Relaxed structures: P21 Te2O5(001) on R-3c Al2O3(01-12)

1 cell of Te2O5(001) on 1 of Al2O3(01-12), with [010] along [2-1-10]; the film is strained by +1.5% and −4.8% in the plane and −0.1% along its normal. The learned potential PET-MAD placed the film on the substrate, for up to three pairs of terminations. DFT then relaxed up to 6 Å on each side of the interface, with the rest of the substrate held and the rest of the film rigid, and the same atoms of each slab alone.

The interface (20 Al, 60 O and 12 Te atoms), relaxed in r2SCAN+rVV10:
92
Lattice="4.7491 0 0 0 5.1145 0 0 0 53.76" pbc="T T F"
O 3.141 1.017 6.608
O 3.983 3.575 6.609
Al 4.614 0.123 7.016
Al 2.51 2.68 7.017
O 0.93 1.597 7.522
O 1.445 4.154 7.523
Al 2.357 0.474 8.297
Al 0.019 3.032 8.298
O 3.11 2.291 8.747
O 4.014 4.849 8.748
O 1.638 0.562 10.024
O 0.736 3.118 10.024
Al 2.376 2.348 10.409
Al 4.748 4.905 10.411
O 3.829 1.233 11.117
O 3.295 3.791 11.117
Al 2.375 0.119 11.825
Al 0 2.676 11.825
O 1.647 1.909 12.181
O 0.727 4.466 12.181
O 3.102 0.206 13.526
O 4.022 2.763 13.526
Al 2.375 1.996 13.881
Al 0 4.553 13.881
O 0.92 0.881 14.589
O 1.454 3.438 14.589
Al 0 2.323 15.297
Al 2.375 4.881 15.297
O 3.102 1.556 15.653
O 4.022 4.114 15.653
O 0.727 2.411 16.998
O 1.647 4.968 16.998
Al 2.375 1.643 17.353
Al 0 4.201 17.353
O 3.293 3.085 18.05
O 3.827 0.527 18.059
Al 0.001 1.971 18.758
Al 2.376 4.523 18.774
O 1.638 1.192 19.149
O 0.726 3.762 19.137
O 3.995 2.064 20.43
O 3.09 4.576 20.465
Al 0.002 3.866 20.839
Al 2.365 1.253 20.874
O 0.913 0.172 21.623
O 1.43 2.703 21.572
Al 4.647 1.653 22.1
Al 2.406 4.177 22.337
O 3.178 0.771 22.558
O 4.026 3.322 22.654
O 1.718 3.907 23.995
Te 0.07 4.382 24.643
O 0.974 0.486 25.915
O 0.106 2.952 25.913
O 2.649 3.858 26.942
O 3.261 1.276 27.01
Te 1.741 0.297 27.602
Te 4.089 2.842 27.699
O 0.868 1.849 28.298
O 0.303 4.376 28.338
O 2.597 0.125 29.294
O 3.368 2.676 29.434
Te 2.326 3.935 30.656
O 1.585 0.614 31.547
O 3.951 4.306 31.481
Te 4.708 0.978 32.37
O 0.918 2.295 33.584
O 0.318 4.795 33.741
O 2.886 0.779 34.542
O 3.13 3.313 34.591
Te 1.765 2.168 35.245
Te 4.133 4.71 35.404
O 0.75 3.561 36.046
O 0.513 0.984 36.1
O 2.695 2.089 36.912
O 3.285 4.59 37.066
Te 2.326 0.791 38.278
O 3.951 1.161 39.102
O 1.585 2.584 39.169
Te 4.708 2.948 39.991
O 0.918 4.265 41.205
O 0.195 1.679 41.393
O 2.596 2.53 42.312
O 3.204 5.073 42.362
Te 1.651 4.087 42.957
Te 4.047 1.524 43.08
O 0.847 0.565 43.673
O 0.175 3.106 43.721
O 2.429 3.939 44.715
O 3.378 1.313 44.848
Te 2.325 2.494 46.017
O 3.637 3.105 47.068

The strained slab of P21 Te2O5(001) alone (30 O and 12 Te atoms), relaxed in r2SCAN+rVV10:
42
Lattice="4.7491 0 0 0 5.1145 0 0 0 38.4" pbc="T T F"
O 1.399 3.801 7.521
Te 0.061 4.387 8.533
O 1.062 0.458 9.726
O 0.148 2.95 9.833
O 2.657 3.808 10.831
O 3.292 1.23 10.89
Te 1.761 0.257 11.468
Te 4.119 2.807 11.581
O 0.907 1.812 12.17
O 0.319 4.356 12.219
O 2.625 0.08 13.16
O 3.405 2.643 13.32
Te 2.358 3.908 14.538
O 1.618 0.587 15.429
O 3.984 4.279 15.362
Te 4.74 0.951 16.251
O 0.951 2.268 17.466
O 0.351 4.768 17.622
O 2.919 0.752 18.423
O 3.163 3.285 18.472
Te 1.798 2.141 19.126
Te 4.166 4.683 19.286
O 0.783 3.534 19.928
O 0.546 0.957 19.982
O 2.728 2.062 20.793
O 3.318 4.563 20.947
Te 2.358 0.763 22.159
O 3.984 1.134 22.983
O 1.618 2.557 23.05
Te 4.74 2.921 23.872
O 0.951 4.237 25.087
O 0.228 1.652 25.274
O 2.629 2.503 26.194
O 3.237 5.045 26.243
Te 1.684 4.06 26.838
Te 4.08 1.496 26.962
O 0.88 0.538 27.555
O 0.208 3.079 27.602
O 2.462 3.912 28.597
O 3.41 1.286 28.73
Te 2.358 2.467 29.898
O 3.67 3.078 30.949
